Relaxed structures: Cu3Cd on amorphous SiO2

The learned potential PET-MAD made the oxide and the electrode by melting and quenching. DFT then relaxed the atoms toward forces of 0.1 eV/Å.

A periodic stack of oxide and electrode (Cd21Cu64O68Si34), relaxed in r2SCAN:
187
Lattice="10.5 0 0 0 10.5 0 0 0 25.1072" pbc="T T T"
Si 6.745 5.045 0.261
O 9.13 2.824 0.447
Si 3.996 6.171 0.383
O 3.134 4.831 0.75
O 5.504 5.867 0.828
O 5.539 10.029 0.841
Si 4.194 0.472 0.872
Si 0.498 7.332 0.902
O 9.379 7.497 0.942
O 8.129 10.197 0.913
O 0.781 5.742 0.996
O 1.078 3.064 1.225
O 3.543 7.478 1.189
O 2.909 10.053 1.198
O 7.925 5.204 1.367
Si 1.728 4.545 1.503
Si 10.092 2.565 1.724
O 4.293 1.632 2.011
Si 8.548 6.562 1.976
Si 2.819 8.659 1.998
O 1.257 8.193 2.068
O 9.955 1.001 2.236
Si 8.458 0.308 2.372
O 7.512 1.589 2.628
O 7.346 7.408 2.64
O 9.627 3.542 2.923
O 1.845 4.583 3.118
O 9.69 6.287 3.078
O 5.808 3.431 3.377
O 3.607 8.993 3.395
Si 4.614 2.26 3.485
O 8.117 9.729 3.556
Si 6.916 2.319 3.943
O 3.615 6.497 3.851
Si 7.458 8.283 3.997
O 3.242 2.672 4.239
O 5.646 1.333 4.418
Si 4.291 7.917 4.413
Si 9.604 3.553 4.543
Si 2.042 3.739 4.489
O 5.898 8.232 4.576
Si 9.823 6.52 4.666
O 8.197 2.739 4.881
O 0.627 3.013 4.928
O 0.889 6.935 4.96
O 8.591 7.583 4.985
Si 2.473 6.479 5.093
O 9.487 5.022 5.228
O 2.428 4.912 5.569
O 3.358 7.725 5.801
Cd 5.27 4.343 6.846
Cu 8.544 6.522 7.54
Cd 5.051 1.545 7.747
Cu 7.336 2.801 7.736
Cu 0.234 7.493 8.025
Cd 0.945 2.918 8.149
Cd 6.137 7.953 8.175
Cu 9.187 4.26 8.446
Cd 0.415 10.198 8.525
Cu 7.179 0.139 8.629
Cu 3.385 3.745 8.56
Cu 6.913 5.168 8.581
Cd 2.814 8.302 8.752
Cu 8.674 8.504 8.865
Cu 9.156 1.872 9.024
Cu 4.435 6.038 8.952
Cu 2.912 1.392 9.176
Cd 1.777 5.749 9.6
Cu 4.784 10.093 9.586
Cu 9.305 6.197 9.842
Cu 6.921 2.091 10.037
Cu 0.407 8.187 10.286
Cu 0.696 1.523 10.418
Cu 8.858 10.356 10.398
Cd 5.256 4.144 10.495
Cu 6.724 6.503 10.534
Cu 6.759 9.052 10.484
Cu 7.981 4.241 10.649
Cu 10.439 3.945 10.666
Cu 2.631 10.131 10.732
Cu 4.545 7.731 10.803
Cu 4.672 1.552 11.104
Cd 2.532 3.27 11.103
Cu 8.777 8.032 11.338
Cu 8.972 1.96 11.492
Cu 6.893 0.556 11.842
Cu 0.291 6.168 11.794
Cu 2.24 7.978 11.8
Cu 3.314 5.72 11.978
Cd 0.347 10.132 12.107
Cu 4.781 9.761 12.151
Cu 8.3 5.986 12.354
Cu 6.811 3.061 12.471
Cu 6.483 7.869 12.533
Cu 5.702 5.58 12.711
Cu 0.575 2.184 12.823
Cu 9.267 3.85 12.85
Cu 4.429 3.388 12.919
Cd 2.914 0.968 13.032
Cu 8.426 9.635 13.008
Cu 1.362 4.46 13.135
Cu 10.359 7.947 13.332
Cu 4.064 7.765 13.418
Cu 5.454 1.271 13.637
Cu 1.892 6.724 13.865
Cd 8.287 1.51 14.111
Cu 1.931 9.147 14.094
Cu 10.013 5.69 14.188
Cu 6.365 9.539 14.226
Cu 8.193 7.582 14.278
Cu 3.878 5.228 14.397
Cu 2.617 3.051 14.605
Cd 7.454 4.791 14.578
Cu 5.848 7.021 14.766
Cu 10.097 9.879 14.791
Cu 10.386 3.173 14.906
Cu 4.092 9.922 14.864
Cu 1.304 1.014 15.116
Cu 5.199 3.163 15.228
Cu 1.462 5.087 15.538
Cu 6.126 0.851 15.889
Cu 3.467 7.062 15.857
Cd 10.372 7.529 16.113
Cu 9.669 1.291 16.339
Cu 5.574 5.315 16.382
Cd 8.1 9.53 16.433
Cu 9.563 4.938 16.491
Cu 7.694 6.706 16.495
Cd 3.647 1.449 16.64
Cu 3.449 4.253 16.681
Cd 2.125 9.347 16.706
Cd 7.527 2.995 16.817
Cd 5.394 8.625 16.797
Cd 1.12 3.027 17.17
Cd 1.858 6.159 17.842
O 7.692 10.063 19.288
O 9.563 1.437 19.579
O 1.942 1.719 19.748
O 6.846 7.197 19.732
O 7.131 2.251 19.989
O 4.573 2.453 19.97
Si 8.097 0.951 20.129
Si 7.225 8.723 20.154
O 1.538 5.675 20.25
Si 0.419 1.807 20.378
O 5.999 4.686 20.411
Si 3.222 2.047 20.744
Si 5.905 3.077 20.671
O 0.262 3.346 20.96
Si 6.649 6.08 20.958
O 6.158 9.42 21.229
Si 1.481 4.358 21.317
O 8.367 8.564 21.355
O 0.493 0.667 21.497
O 2.773 3.415 21.516
O 3.285 7.245 21.479
O 8.083 5.632 21.602
Si 1.786 6.701 21.553
O 8.071 0.585 21.742
O 3.546 0.848 21.784
O 0.834 7.947 21.9
O 5.737 6.863 22.065
Si 7.476 9.635 22.239
O 5.755 2.815 22.287
O 1.508 5.423 22.569
Si 4.362 7.499 22.665
Si 0.455 0.467 23.075
O 8.132 2.848 23.121
Si 8.653 5.733 23.123
O 4.186 9.077 23.121
Si 3.446 0.039 23.187
O 9.327 7.15 23.347
Si 0.02 8.186 23.295
O 9.96 9.72 23.404
O 1.879 10.395 23.54
Si 6.628 2.614 23.638
O 9.746 4.605 23.611
O 0.09 1.923 23.679
O 7.15 9.275 23.774
O 3.964 6.554 23.92
Si 9.466 3.05 23.988
O 7.334 5.719 24.037
O 6.633 1.155 24.274
O 4.002 0.953 24.43
O 0.988 7.887 24.565
O 6.25 3.579 24.889
Si 6.861 10.268 25.035

A periodic stack of oxide and electrode (Cd21Cu64O68Si34), relaxed in r2SCAN:
187
Lattice="10.5 0 0 0 10.5 0 0 0 26.9649" pbc="T T T"
O 5.562 5.488 0.179
Si 3.522 8.57 0.338
Si 5.315 3.953 0.629
O 6.787 3.3 0.816
O 9.44 4.055 0.761
Si 0.327 4.907 0.86
Si 6.026 6.879 0.876
O 7.425 10.158 0.993
O 4.691 7.761 1.112
O 1.652 4.018 1.157
O 2.968 9.672 1.369
Si 8.221 3.355 1.581
O 2.678 1.748 1.873
O 8.677 1.839 1.872
O 4.294 3.907 1.901
Si 2.771 3.341 2.108
O 0.13 5.96 2.074
Si 8.163 0.355 2.24
O 6.843 6.505 2.23
Si 2.746 0.267 2.518
O 9.418 9.917 2.6
O 7.927 4.164 2.957
O 1.391 10.392 3.291
O 7.173 0.478 3.512
Si 7.48 5.641 3.452
O 3.921 0.296 3.632
O 2.435 3.7 3.648
Si 10.424 6.471 3.59
O 0.356 8.011 3.676
Si 0.069 9.579 3.672
O 8.852 6.324 4.009
O 4.93 7.772 4.261
O 6.305 5.492 4.578
O 0.966 5.702 4.572
O 0.198 2.077 4.743
Si 2.226 4.739 4.863
Si 6.917 0.5 5.107
O 3.631 5.51 5.138
Si 5.018 6.342 5.086
Si 4.046 0.592 5.221
O 10.079 10.031 5.157
O 5.519 1.292 5.417
O 6.679 9.454 5.596
Si 9.825 1.033 5.701
O 2.774 1.435 5.741
Si 5.29 8.606 5.657
O 8.216 1.204 5.832
Si 1.382 2.24 5.909
O 4.109 9.662 6.007
O 1.785 3.794 6.132
O 5.328 7.18 6.503
O 0.346 1.439 6.976
Cd 0.313 5.351 8.431
Cd 6.995 1.771 9.107
Cd 6.323 5.556 9.067
Cu 8.629 4.085 9.332
Cd 0.278 0.797 9.42
Cd 4.399 3.173 9.375
Cu 8.74 6.562 9.432
Cu 10.107 8.622 9.478
Cu 7.122 8.287 9.838
Cd 2.377 8.405 9.797
Cu 2.417 5.091 10.098
Cu 5.698 10.177 10.206
Cu 0.393 3.536 10.435
Cu 8.458 10.258 10.43
Cd 3.151 0.562 10.639
Cu 0.545 6.712 10.698
Cu 8.886 2.273 10.913
Cu 6.843 3.743 11.082
Cu 4.692 8.196 11.211
Cu 4.634 5.034 11.31
Cu 2.625 3.086 11.47
Cu 6.566 6.604 11.466
Cu 8.951 7.893 11.522
Cu 0.227 9.577 11.709
Cu 6.838 1.015 11.819
Cu 0.812 1.565 11.89
Cd 8.98 5.254 11.883
Cu 2.831 6.659 11.898
Cu 4.923 2.451 11.99
Cu 6.954 9.035 12.237
Cu 1.244 4.881 12.295
Cu 4.889 10.252 12.621
Cu 9.085 0.687 12.684
Cu 9.859 3.154 12.994
Cu 0.347 7.198 13.082
Cu 2.982 1.158 13.242
Cu 6.317 4.905 13.244
Cd 2.528 8.954 13.173
Cu 7.438 2.741 13.275
Cu 7.772 6.992 13.533
Cd 3.749 4.122 13.682
Cd 4.992 7.264 13.707
Cu 9.253 8.975 13.731
Cu 0.62 0.238 13.918
Cu 1.442 2.872 14.025
Cu 7.325 0.166 14.167
Cu 5.359 1.63 14.167
Cu 2.383 6.371 14.323
Cu 0.351 5.091 14.429
Cu 8.478 4.591 14.556
Cu 9.047 1.94 14.947
Cu 9.427 6.821 15.276
Cu 0.769 8.461 15.285
Cd 5.01 9.9 15.422
Cu 3.324 2.051 15.511
Cd 6.274 3.491 15.643
Cu 6.786 6.096 15.551
Cu 2.341 10.299 15.57
Cu 4.342 5.653 15.755
Cu 9.598 10.243 15.848
Cu 3.143 7.981 15.946
Cd 7.615 8.593 15.91
Cu 0.831 1.594 15.964
Cu 2.196 4.236 15.961
Cu 10.277 3.723 16.194
Cu 7.298 0.837 16.477
Cu 1.009 6.319 16.477
Cu 5.348 7.637 16.835
Cu 5.055 1.511 17.121
Cu 4.216 3.733 17.294
Cu 9.432 1.759 17.401
Cd 8.658 5.303 17.409
Cu 10.004 8.122 17.407
Cu 3.562 10.053 17.63
Cu 0.742 10.292 17.673
Cu 5.957 5.449 17.76
Cd 2.389 1.991 18
Cu 1.909 8.27 17.98
Cd 3.055 5.913 18.122
Cu 8.656 10.088 18.148
Cd 7.228 2.855 18.372
Cd 6.019 10.174 18.689
Cu 4.272 8.119 18.922
O 9.245 6.965 19.074
Cd 6.978 7.533 19.069
Cd 4.988 4.228 19.82
Si 0.852 9.287 19.914
O 1.039 2.518 20.358
O 0.26 5.17 20.407
Si 10.07 6.671 20.425
O 9.921 9.881 20.635
O 1.953 10.39 20.643
O 0.751 7.775 20.672
Si 0.25 3.744 21.141
Si 1.631 1.305 21.341
O 9.233 3.244 21.341
O 8.993 6.655 21.679
O 6.658 3.016 21.887
O 8.329 0.825 22.087
O 2.87 2.096 22.076
Si 9.719 10.48 22.118
Si 8.172 2.407 22.205
O 3.77 7.369 22.21
O 6.605 7.699 22.319
O 0.453 1.004 22.438
O 1.007 3.872 22.596
O 3.465 4.761 22.6
Si 7.851 6.742 22.799
Si 2.534 3.453 22.938
Si 5.143 7.859 23.003
O 7.149 5.336 23.136
O 9.646 9.436 23.33
Si 6.76 3.81 23.351
Si 3.511 6.199 23.367
O 4.979 9.366 23.53
O 8.101 2.949 23.769
O 4.891 6.68 24.156
O 8.486 7.295 24.184
O 5.468 3.596 24.251
O 2.301 6.236 24.434
O 2.878 3.093 24.48
Si 9.513 8.474 24.608
O 4.598 1.124 24.753
Si 4.359 2.684 24.998
O 0.46 7.914 25.013
Si 5.024 10.096 24.967
O 6.521 10.017 25.541
Si 1.446 6.838 25.682
O 8.943 9.228 25.927
O 4.035 9.35 25.99
O 0.59 5.68 26.427
O 4.489 3.061 26.542
Si 7.479 9.28 26.604
O 2.377 7.538 26.81
O 7.005 7.758 26.904

A periodic stack of oxide and electrode (Cd21Cu64O68Si34), relaxed in r2SCAN:
187
Lattice="10.5 0 0 0 10.5 0 0 0 27.9728" pbc="T T T"
O 8.907 7.725 0.341
Si 10.334 6.962 0.613
Si 7.469 8.176 0.928
O 3.766 10.056 1.004
O 0.679 8.108 1.341
Si 6.432 0.614 1.417
O 7.276 9.73 1.5
O 0.069 5.637 1.575
O 7.061 2.047 1.97
O 7.338 7.078 2.084
O 2.688 5.406 2.24
O 1.652 10.252 2.24
O 4.816 3.685 2.331
Si 3.264 0.038 2.497
O 5.146 0.903 2.525
Si 0.665 9.075 2.604
Si 1.133 5.032 2.661
O 1.079 3.413 2.821
Si 5.721 2.457 2.881
Si 4.073 4.998 2.997
O 5.171 6.178 3.124
O 9.716 9.681 3.093
O 2.869 1.498 3.207
Si 6.675 6.68 3.461
O 3.806 9.391 3.553
Si 1.505 2.184 3.809
O 1.236 8.27 3.893
O 0.121 1.385 4.143
O 0.745 5.599 4.14
O 7.564 5.566 4.258
O 5.982 2.747 4.435
O 6.774 8.021 4.372
Si 9.657 0.105 4.451
O 3.619 4.696 4.506
O 8.11 0.465 4.881
Si 4.116 9.371 5.143
O 5.249 0.057 5.282
O 2.066 2.679 5.262
Si 1.181 8.72 5.442
O 10.421 9.74 5.628
Si 0.61 5.759 5.736
Si 3.002 3.894 5.752
O 2.614 9.423 5.833
Si 6.777 0.294 5.865
Si 7.906 5.442 5.856
O 4.824 8.102 5.931
Si 5.947 3.032 6.05
Si 6.467 8.04 5.974
O 9.535 5.378 6.11
O 0.887 7.31 6.235
O 7.055 4.169 6.388
O 1.862 4.907 6.438
O 4.396 3.403 6.511
O 7.218 6.744 6.593
O 6.555 1.665 6.708
O 7.061 9.393 6.657
Cu 1.111 7.939 8.575
Cd 2.829 9.97 8.837
Cd 2.231 5.608 9.089
Cu 1.577 1.699 9.445
Cd 9.244 7.067 9.544
Cd 10.317 10.14 9.521
Cd 10.321 3.98 9.58
Cd 4.237 1.795 9.826
Cu 3.336 7.677 10.092
Cd 6.185 7.085 10.188
Cu 8.228 2.494 10.341
Cu 7.91 4.992 10.401
Cu 2.443 3.603 10.583
Cu 4.914 9.521 10.58
Cu 0.94 8.026 10.889
Cu 6.392 0.998 11.02
Cu 4.295 5.314 11.038
Cu 6.138 3.471 11.101
Cu 10.399 1.785 11.163
Cu 2.132 6.064 11.84
Cu 2.757 9.491 11.768
Cu 2.17 1.374 11.928
Cu 8.427 0.777 12.216
Cu 0.338 10.056 12.214
Cu 4.098 3.196 12.304
Cu 4.307 7.561 12.273
Cu 4.456 0.565 12.443
Cd 9.494 7.34 12.572
Cd 8.619 3.562 12.73
Cd 6.565 9.357 12.715
Cd 1.232 3.668 12.82
Cd 6.456 5.55 12.827
Cu 6.192 2.116 13.232
Cu 1.548 8.047 13.235
Cu 3.775 5.421 13.51
Cu 10.262 1.547 13.597
Cu 0.829 5.875 13.989
Cu 9.17 9.653 13.966
Cu 3.649 9.223 14.094
Cd 3.259 1.845 14.325
Cu 5.204 7.285 14.498
Cu 7.686 7.701 14.527
Cu 7.534 0.719 14.613
Cu 8.947 5.618 14.594
Cu 5.15 3.785 14.71
Cd 1.305 10.245 14.78
Cu 2.672 6.979 15.113
Cu 7.635 3.049 15.199
Cu 10.307 7.9 15.175
Cu 5.758 9.636 15.209
Cu 2.444 4.486 15.334
Cd 10.362 3.62 15.353
Cu 6.745 5.481 15.505
Cu 5.533 1.541 15.715
Cd 9.647 0.994 16.141
Cu 1.674 2.116 16.332
Cu 4.501 5.668 16.276
Cu 7.955 9.443 16.294
Cu 0.627 6.019 16.439
Cu 3.524 0.268 16.451
Cu 4.111 8.345 16.482
Cu 6.406 7.59 16.635
Cu 3.85 3.098 16.705
Cu 1.752 8.576 16.708
Cu 8.786 6.939 16.846
Cu 8.501 4.57 16.868
Cu 6.17 3.571 17.085
Cu 7.315 1.25 17.225
Cu 10.005 9.025 17.378
Cu 5.779 9.83 17.602
Cu 1.187 0.237 17.733
Cu 1.824 4.24 17.69
Cu 2.751 6.544 17.65
Cu 6.702 5.689 18.1
Cu 5.066 1.594 18.209
Cu 0.109 2.538 18.254
Cu 2.666 2.014 18.546
Cu 10.153 5.003 18.499
Cu 0.624 7.255 18.549
Cu 4.923 7.364 18.545
Cd 4.278 4.628 18.876
Cd 7.574 8.179 18.918
Cd 3.505 9.81 18.923
Cd 8.063 3.198 19.026
Cd 9.227 0.474 19.215
Si 1.125 7.965 20.619
O 8.587 9.319 20.595
O 1.403 9.64 20.845
O 7.881 6.916 21.277
O 2.549 7.426 21.28
O 3.737 5.136 21.736
O 10.417 7.672 21.728
Si 8.879 8.205 21.696
O 5.247 7.205 21.803
O 6.299 4.745 21.863
O 2.152 1.356 22.051
Si 6.618 6.344 22.104
Si 3.698 6.732 22.109
Si 1.594 10.346 22.278
O 4.386 2.742 22.404
Si 4.879 4.271 22.523
Si 2.955 2.325 23.071
O 8.45 8.586 23.232
O 0.284 10.262 23.299
O 2.507 9.504 23.386
O 2.077 3.639 23.507
O 6.98 6.491 23.68
O 3.454 6.821 23.722
O 4.934 4.711 24.094
Si 7.833 7.66 24.399
Si 1.23 9.505 24.445
O 3.252 1.541 24.451
O 0.484 5.267 24.911
Si 4.083 5.863 24.875
Si 1.702 4.19 25.007
O 0.835 8.036 24.971
O 8.989 6.964 25.291
O 6.819 8.506 25.34
Si 0.062 6.718 25.541
O 1.433 0.058 25.678
O 2.925 5.046 25.661
Si 2.331 1.418 25.78
O 1.481 2.819 25.897
O 4.896 6.767 25.936
Si 5.627 8.142 26.373
O 4.556 9.363 26.512
O 3.346 1.224 27.016
O 0.377 6.592 27.124
Si 4.336 0.078 27.567
O 6.3 7.936 27.829
O 5.802 0.735 27.909
